Relaxed surfaces of CaY3O2N2 (C2/m)

Miller indices refer to the conventional cell with roughly a = 11.4 Å, b = 3.4 Å, c = 5.9 Å, beta = 100.0°. A slab's termination, or an adsorbate's site, needn't be the most stable one. Unless it was free, the lattice is the bulk crystal's, which may come from another functional.

A (001) slab (6 Ca, 12 N, 12 O and 18 Y atoms), relaxed in r2SCAN:
48
Lattice="5.9393 0 0 1.9708 6.5526 0 0 0 32.8529" pbc="T T F"
Ca 5.53 0.086 7.574
O 4.762 1.998 8.595
O 5.846 5.522 8.633
Y 4.008 4.146 9.039
Y 2.848 0.944 9.142
N 2.926 6.254 9.839
N 2.051 2.972 9.983
Y 5.918 1.797 10.52
Y 6.93 5.043 10.498
N 4.907 3.893 11.225
N 3.898 0.603 11.301
Y 3.002 2.675 12.002
Y 3.983 5.942 11.981
O 1.022 1.477 12.76
O 2.025 4.751 12.77
Ca 4.95 0.292 13.492
Ca 5.941 3.576 13.496
O 3.921 2.397 14.244
O 4.891 5.669 14.221
Y 1.935 1.202 15.005
Y 2.923 4.482 15.006
N 1.005 3.271 15.712
N 1.991 6.547 15.714
Y 4.944 2.086 16.426
Y 5.93 5.362 16.426
N 2.944 0.901 17.141
N 3.929 4.177 17.139
Y 2.014 2.97 17.848
Y 2.997 6.242 17.847
O 5.967 1.774 18.609
O 6.968 5.055 18.632
Ca 3.948 0.595 19.357
Ca 4.938 3.88 19.361
O 2.927 2.694 20.093
O 3.894 5.973 20.083
Y 0.947 1.496 20.851
Y 1.937 4.782 20.872
N 4.982 0.279 21.628
N 5.99 3.569 21.552
Y 3.971 2.375 22.333
Y 4.929 5.681 22.355
N 1.898 1.199 22.87
N 2.993 4.47 23.014
Y 1.101 3.227 23.711
Y 5.88 0.025 23.814
O 6.014 5.202 24.22
O 5.127 2.173 24.258
Ca 4.358 4.085 25.278

A (001) slab (3 Ca, 6 N, 6 O and 9 Y atoms), relaxed in r2SCAN with the first 12 atoms held:
24
Lattice="3.4213 0 0 -1.7106 5.6877 0 0 0 32.1103" pbc="T T F"
Y 0 2.109 12
O 1.711 0.555 12.758
Ca 1.711 4.652 13.501
O 0 3.061 14.244
Y 1.711 1.507 15.002
N 0 0.024 15.719
Y 0 4.134 16.426
N 1.711 2.557 17.134
Y 0 1.074 17.851
O 0 5.207 18.609
Ca 1.711 3.616 19.352
O 0 2.025 20.095
Ca 1.711 5.495 7.608
O 0 4.149 8.537
Y 1.711 2.566 9.123
N 0 1.046 9.854
Y 0 5.187 10.578
N 1.711 3.568 11.269
Y 1.711 0.503 20.885
N 1.711 4.728 21.575
Y 0 3.126 22.47
N 1.711 1.562 22.87
Y 0 0.047 23.75
O 0 4.477 24.175

A (101) slab (5 Ca, 10 N, 10 O and 15 Y atoms), relaxed in r2SCAN:
40
Lattice="3.4213 0 0 0 13.7211 0 0 0 25.0665" pbc="T T F"
Y 1.711 1.71 7.725
Y 1.711 5.097 7.736
Ca 1.711 8.577 7.652
Y 1.711 12.082 7.703
N 0 13.682 7.718
N 0 3.433 7.771
O 0 6.819 7.786
O 0 10.378 7.796
N 1.711 5.128 10.037
O 1.711 11.973 10.025
O 1.711 1.75 10.06
Y 0 3.478 10.109
Y 0 6.873 10.112
N 1.711 8.59 10.109
Y 0 10.232 10.124
Ca 0 13.718 10.127
O 0 3.4 12.521
Ca 1.711 5.145 12.533
O 0 6.889 12.545
Y 1.711 8.637 12.513
N 0 10.278 12.509
Y 1.711 12.005 12.533
N 0 0.011 12.557
Y 1.711 1.652 12.554
Y 0 0.058 14.943
Ca 0 10.293 14.94
N 1.711 1.699 14.957
Y 0 3.417 14.955
N 1.711 5.161 15.03
Y 0 6.811 14.958
O 1.711 8.539 15.006
O 1.711 12.038 15.041
O 0 3.47 17.28
Y 1.711 5.192 17.33
N 0 6.856 17.296
Y 1.711 8.579 17.341
N 0 10.328 17.348
O 0 13.633 17.27
Ca 1.711 1.713 17.415
Y 1.711 11.929 17.364

A (31-1) slab (5 Ca, 10 N, 10 O and 15 Y atoms), relaxed in r2SCAN:
40
Lattice="6.8565 0 0 3.4199 6.8549 0 0 0 25.0666" pbc="T T F"
Ca 6.855 0.004 7.642
Y 3.487 3.431 7.704
Y 3.427 0.016 7.766
O 1.774 1.743 7.753
N 5.078 1.766 7.758
Y 6.802 3.408 7.762
N 5.153 5.084 7.779
O 8.543 5.122 7.784
O 3.433 3.456 10.014
Ca 1.701 1.709 10.127
Y 5.158 1.697 10.134
N 6.832 3.447 10.061
Y 5.162 5.16 10.096
N 6.859 6.822 10.06
O 10.261 6.829 10.118
Y 8.527 5.123 10.155
Y 3.464 0.007 12.498
N 5.142 1.682 12.538
Ca 3.414 3.419 12.533
Y 6.843 3.419 12.533
O 5.137 5.154 12.505
N 8.543 5.157 12.528
O 1.692 1.685 12.562
Y 10.221 6.831 12.569
O 3.425 0.009 14.948
Y 5.158 1.715 14.912
Ca 5.128 5.129 14.939
Y 8.527 5.141 14.933
N 6.826 0.016 15.007
Y 1.667 1.679 14.971
N 6.853 3.392 15.005
O 3.395 3.383 15.053
O 5.142 1.716 17.282
N 1.676 1.754 17.288
Y 6.883 3.43 17.305
O 5.054 5.096 17.314
N 8.607 5.073 17.308
Y 10.258 6.823 17.301
Y 3.342 3.408 17.363
Ca 6.83 6.834 17.424

A (201) slab (6 Ca, 12 N, 12 O and 18 Y atoms), relaxed in r2SCAN:
48
Lattice="6.8425 0 0 -1.7106 8.9128 0 0 0 26.5013" pbc="T T F"
Y 5.139 2.739 7.602
N -0.17 4.129 8.26
N 3.589 4.117 8.263
Y 1.719 5.453 8.527
Y 5.125 5.745 8.681
O 0.035 7.223 9.171
O 3.361 7.169 9.203
Ca 0.039 0.034 9.446
Ca 1.708 8.849 9.396
O 5.143 1.752 9.821
O 1.696 1.642 10.162
Y 0.016 3.345 10.399
Y 3.399 3.325 10.393
N 1.708 4.923 10.812
N 5.135 4.977 10.904
Y 0.009 6.612 11.397
Y 3.411 6.614 11.399
N 1.724 8.274 11.856
N 5.121 8.259 11.879
Y 1.715 0.931 12.31
Y 5.131 0.93 12.311
O 0.001 2.614 12.747
O 3.418 2.607 12.755
Ca 1.711 4.291 13.251
Ca 5.132 4.291 13.251
O 0.003 5.974 13.747
O 3.42 5.967 13.754
Y 1.707 7.65 14.192
Y 5.133 7.651 14.19
N 1.697 0.307 14.645
N 5.143 0.322 14.622
Y 0.01 1.967 15.102
Y 3.412 1.969 15.104
N 5.129 3.604 15.597
N 1.713 3.658 15.689
Y 3.405 5.236 16.102
Y 0.022 5.256 16.108
O 1.726 6.939 16.339
O 5.121 6.829 16.68
Ca 3.382 8.547 17.055
Ca 0.003 8.645 17.105
O 0.06 1.412 17.298
O 3.386 1.358 17.33
Y 5.139 2.836 17.82
Y 1.703 3.128 17.975
N -0.168 4.464 18.239
N 3.591 4.452 18.241
Y 5.125 5.842 18.899
